Relaxed structures: I4/mmm Ba2ZrS4(001) on Fd-3m Si(100)

5 cells of Ba2ZrS4(001) on 8 of Si(100), with [120] along [001]; the film is strained by −2.0% and −2.0% in the plane and +1.3% along its normal. The learned potential PET-MAD placed the film on the substrate, for up to three pairs of terminations. DFT then relaxed up to 6 Å on each side of the interface, with the rest of the substrate held and the rest of the film rigid, and the same atoms of each slab alone.

The interface (30 Ba, 16 H, 60 S, 136 Si and 15 Zr atoms), relaxed in r2SCAN+rVV10:
257
Lattice="7.6806 7.6806 0 -7.6806 7.6806 0 0 0 60.48" pbc="T T F"
H -1.917 5.5 6.956
H 1.923 5.5 6.956
H -5.758 9.34 6.956
H -1.918 9.34 6.956
H 1.923 9.34 6.956
H 5.763 9.34 6.956
H -1.917 13.18 6.956
H 1.923 13.18 6.956
H -1.926 3.691 8.106
H 1.915 3.691 8.106
H -5.766 7.531 8.106
H -1.926 7.531 8.106
H 1.915 7.531 8.106
H 5.755 7.531 8.106
H -1.926 11.371 8.106
H 1.915 11.371 8.106
Si -1.92 2.223 8.33
Si 1.92 2.223 8.33
Si -5.761 6.063 8.33
Si -1.92 6.063 8.33
Si 1.92 6.063 8.33
Si 5.76 6.063 8.33
Si -1.92 9.904 8.33
Si 1.92 9.904 8.33
Si -0.001 1.895 9.621
Si -3.842 5.736 9.621
Si -0.001 5.736 9.621
Si 3.839 5.736 9.621
Si -3.842 9.576 9.621
Si -0.001 9.576 9.621
Si 3.839 9.576 9.621
Si -0.001 13.416 9.621
Si 0 3.818 10.977
Si -3.84 7.658 10.977
Si 0 7.658 10.977
Si 3.84 7.658 10.977
Si -3.84 11.499 10.977
Si 0 11.499 10.977
Si 3.84 11.498 10.977
Si 0 15.339 10.977
Si -1.92 3.842 12.333
Si 1.92 3.842 12.333
Si -5.761 7.683 12.333
Si -1.921 7.683 12.333
Si 1.92 7.683 12.333
Si 5.76 7.683 12.333
Si -1.92 11.523 12.333
Si 1.92 11.523 12.333
Si -1.92 1.92 13.688
Si 1.92 1.92 13.688
Si -5.76 5.76 13.688
Si -1.92 5.76 13.688
Si 1.92 5.76 13.688
Si 5.76 5.76 13.688
Si -1.92 9.601 13.688
Si 1.92 9.601 13.688
Si 0 1.92 15.046
Si -3.84 5.76 15.046
Si 0 5.76 15.046
Si 3.84 5.76 15.046
Si -3.84 9.601 15.046
Si 0 9.601 15.046
Si 3.84 9.601 15.046
Si 0 13.441 15.046
Si 0 0 16.403
Si -3.84 3.84 16.403
Si 0 3.84 16.403
Si 3.84 3.84 16.403
Si -3.84 7.681 16.403
Si 0 7.681 16.403
Si 3.84 7.681 16.403
Si 0 11.521 16.403
Si -1.92 3.84 17.761
Si 1.92 3.84 17.761
Si -5.76 7.681 17.761
Si -1.92 7.681 17.761
Si 1.92 7.681 17.761
Si 5.76 7.681 17.761
Si -1.92 11.521 17.761
Si 1.92 11.521 17.761
Si -1.92 1.92 19.119
Si 1.92 1.92 19.119
Si -5.76 5.76 19.119
Si -1.92 5.76 19.119
Si 1.92 5.76 19.119
Si 5.76 5.76 19.119
Si -1.92 9.601 19.119
Si 1.92 9.601 19.119
Si 0 1.92 20.477
Si -3.84 5.76 20.477
Si 0 5.76 20.477
Si 3.84 5.76 20.477
Si -3.84 9.601 20.477
Si 0 9.601 20.477
Si 3.84 9.601 20.477
Si 0 13.441 20.477
Si 0 0 21.834
Si -3.84 3.84 21.834
Si 0 3.84 21.834
Si 3.84 3.84 21.834
Si -3.84 7.681 21.834
Si 0 7.681 21.834
Si 3.84 7.681 21.834
Si 0 11.521 21.834
Si -1.92 3.84 23.192
Si 1.92 3.84 23.192
Si -5.76 7.681 23.192
Si -1.92 7.681 23.192
Si 1.92 7.681 23.192
Si 5.76 7.681 23.192
Si -1.92 11.521 23.192
Si 1.92 11.521 23.192
Si -1.92 1.92 24.55
Si 1.92 1.92 24.55
Si -5.76 5.76 24.55
Si -1.92 5.76 24.55
Si 1.92 5.76 24.55
Si 5.76 5.76 24.55
Si -1.92 9.601 24.55
Si 1.92 9.601 24.55
Si -0.009 5.802 25.85
Si 0.009 9.556 25.85
Si -0.007 1.931 25.858
Si 0.007 13.425 25.858
Si 3.842 5.747 25.975
Si -3.835 5.786 25.976
Si -3.843 9.612 25.975
Si 3.833 9.57 25.975
Si -0.022 3.883 27.127
Si 0.02 11.474 27.129
Si 0 7.679 27.242
Si 7.678 7.678 27.162
Si 3.837 11.518 27.327
Si 3.838 3.839 27.398
Si 3.823 7.642 27.409
Si -3.828 7.715 27.407
Si 1.772 3.817 28.599
Si -1.863 3.877 28.589
Si 5.853 7.617 28.637
Si -5.857 7.738 28.636
Si -1.776 11.54 28.599
Si 1.859 11.477 28.595
Si 1.826 7.574 28.738
Si -1.829 7.779 28.733
Si -1.147 1.916 29.61
Si 1.135 13.44 29.605
Si 1.174 1.958 29.887
Si -1.418 5.799 29.906
Si 1.409 9.554 29.91
Si -1.187 13.397 29.895
Si 1.075 5.614 29.968
Si -1.086 9.739 29.967
S -2.532 5.92 31.776
S 2.515 9.428 31.784
S 1.681 5.051 31.997
S -1.702 10.297 31.995
S 7.664 7.675 32.415
Ba 4.621 6.282 32.581
Ba -4.651 9.068 32.58
Ba -1.329 3.065 32.678
Ba 1.289 12.278 32.675
Ba -0.013 7.673 32.77
S 3.824 3.833 34.59
S 3.823 11.514 34.583
S -5.36 6.83 34.819
S 5.328 8.515 34.825
S 0.84 2.321 34.902
S -0.75 5.348 34.906
S 2.322 6.956 34.889
Zr 7.665 7.673 34.862
S -2.356 8.391 34.885
S 0.717 9.997 34.908
S -0.874 13.025 34.901
Zr 1.564 4.631 35.105
Zr -3.067 6.089 35.135
Zr 3.035 9.258 35.135
Zr -1.596 10.715 35.106
Ba -1.553 3.065 37.222
Ba 4.592 6.137 37.222
Ba -0.017 7.673 37.222
Ba -4.625 9.21 37.222
Ba 1.519 12.282 37.222
S 1.52 4.601 37.542
S -3.088 6.137 37.542
S 7.664 7.673 37.542
S 3.056 9.209 37.542
S -1.552 10.745 37.542
S -1.552 3.064 40.313
S 4.592 6.136 40.313
S -0.016 7.672 40.313
S -4.625 9.208 40.313
S 1.52 12.281 40.313
Ba 1.52 4.6 40.631
Ba -3.088 6.136 40.631
Ba 7.664 7.672 40.631
Ba 3.056 9.208 40.631
Ba -1.552 10.745 40.631
S 0.75 2.297 42.918
Zr -1.555 3.065 42.918
S 3.828 3.831 42.914
S -0.78 5.367 42.914
Zr 4.589 6.137 42.918
S -5.388 6.904 42.914
S 2.286 6.906 42.918
Zr -0.019 7.673 42.918
S -2.322 8.442 42.918
S 5.364 8.44 42.914
Zr -4.627 9.21 42.918
S 0.756 9.976 42.914
S 3.822 11.514 42.918
Zr 1.517 12.282 42.918
S -0.786 13.05 42.918
Ba 1.519 4.601 45.203
Ba -3.089 6.137 45.203
Ba 7.664 7.673 45.203
Ba 3.056 9.21 45.203
Ba -1.553 10.746 45.203
S -1.552 3.064 45.523
S 4.592 6.137 45.523
S -0.016 7.673 45.523
S -4.625 9.209 45.523
S 1.52 12.281 45.523
S 1.52 4.6 48.294
S -3.088 6.136 48.294
S 7.664 7.672 48.294
S 3.056 9.208 48.294
S -1.552 10.744 48.294
Ba -1.552 3.064 48.612
Ba 4.592 6.136 48.612
Ba -0.016 7.672 48.612
Ba -4.625 9.208 48.612
Ba 1.52 12.281 48.612
S 0.753 2.293 50.889
S 3.822 3.828 50.892
Zr 1.518 4.599 50.928
S -0.786 5.364 50.892
Zr -3.09 6.135 50.928
S -5.395 6.9 50.892
S 2.289 6.902 50.889
Zr 7.663 7.671 50.928
S -2.32 8.438 50.889
S 5.358 8.436 50.892
Zr 3.054 9.207 50.928
S 0.75 9.972 50.892
Zr -1.554 10.744 50.928
S 3.825 11.51 50.889
S -0.784 13.046 50.889
Ba -1.551 3.063 53.079
Ba 4.593 6.136 53.079
Ba -0.015 7.672 53.079
Ba -4.623 9.208 53.079
Ba 1.521 12.28 53.079
S 1.522 4.597 53.49
S -3.086 6.133 53.49
S 7.667 7.669 53.49
S 3.058 9.205 53.49
S -1.55 10.741 53.49

The strained slab of I4/mmm Ba2ZrS4(001) alone (30 Ba, 60 S and 15 Zr atoms), relaxed in r2SCAN+rVV10:
105
Lattice="7.6806 7.6806 0 -7.6806 7.6806 0 0 0 34.56" pbc="T T F"
S 1.519 4.599 6.691
S -3.092 6.131 6.691
S 7.662 7.67 6.69
S 3.053 9.21 6.691
S -1.558 10.744 6.691
Ba -1.56 3.066 7.091
Ba 4.588 6.135 7.091
Ba -0.021 7.672 7.091
Ba -4.629 9.212 7.091
Ba 1.518 12.281 7.091
S 0.749 2.295 9.303
S 3.82 3.832 9.306
Zr 1.515 4.599 9.257
S -0.788 5.369 9.304
Zr -3.094 6.136 9.258
S -5.396 6.905 9.304
S 2.286 6.903 9.303
Zr 7.659 7.672 9.255
S -2.322 8.439 9.303
S 5.356 8.44 9.303
Zr 3.051 9.208 9.257
S 0.748 9.976 9.304
Zr -1.557 10.744 9.257
S 3.822 11.511 9.307
S -0.785 13.047 9.304
Ba -1.556 3.065 11.587
Ba 4.588 6.137 11.587
Ba -0.02 7.673 11.587
Ba -4.628 9.209 11.587
Ba 1.516 12.281 11.587
S 1.517 4.6 11.907
S -3.092 6.136 11.907
S 7.661 7.672 11.907
S 3.053 9.208 11.907
S -1.556 10.744 11.907
S -1.556 3.063 14.678
S 4.589 6.135 14.678
S -0.02 7.672 14.678
S -4.628 9.208 14.678
S 1.517 12.28 14.678
Ba 1.517 4.599 14.996
Ba -3.091 6.136 14.996
Ba 7.661 7.672 14.996
Ba 3.053 9.208 14.996
Ba -1.555 10.744 14.996
S 0.747 2.297 17.282
Zr -1.558 3.065 17.283
S 3.825 3.831 17.279
S -0.783 5.367 17.279
Zr 4.586 6.137 17.283
S -5.392 6.903 17.279
S 2.283 6.905 17.282
Zr -0.022 7.673 17.283
S -2.326 8.441 17.282
S 5.361 8.439 17.279
Zr -4.631 9.209 17.283
S 0.753 9.975 17.279
S 3.819 11.513 17.282
Zr 1.514 12.281 17.283
S -0.79 13.05 17.282
Ba 1.516 4.601 19.567
Ba -3.092 6.137 19.567
Ba 7.661 7.673 19.567
Ba 3.052 9.209 19.567
Ba -1.556 10.745 19.567
S -1.556 3.064 19.888
S 4.589 6.136 19.888
S -0.02 7.672 19.888
S -4.628 9.208 19.888
S 1.517 12.281 19.888
S 1.517 4.599 22.659
S -3.092 6.135 22.659
S 7.661 7.671 22.659
S 3.053 9.208 22.659
S -1.556 10.744 22.659
Ba -1.555 3.063 22.977
Ba 4.589 6.136 22.977
Ba -0.019 7.672 22.977
Ba -4.628 9.208 22.977
Ba 1.517 12.28 22.977
S 0.749 2.293 25.254
S 3.819 3.827 25.257
Zr 1.515 4.598 25.293
S -0.79 5.363 25.257
Zr -3.093 6.135 25.293
S -5.398 6.899 25.257
S 2.285 6.901 25.254
Zr 7.66 7.671 25.293
S -2.323 8.437 25.254
S 5.355 8.435 25.257
Zr 3.051 9.207 25.293
S 0.746 9.972 25.257
Zr -1.557 10.743 25.293
S 3.822 11.509 25.254
S -0.787 13.046 25.254
Ba -1.554 3.063 27.444
Ba 4.59 6.135 27.444
Ba -0.018 7.671 27.444
Ba -4.627 9.207 27.444
Ba 1.518 12.279 27.444
S 1.519 4.596 27.855
S -3.089 6.132 27.855
S 7.664 7.668 27.855
S 3.055 9.204 27.855
S -1.553 10.74 27.855
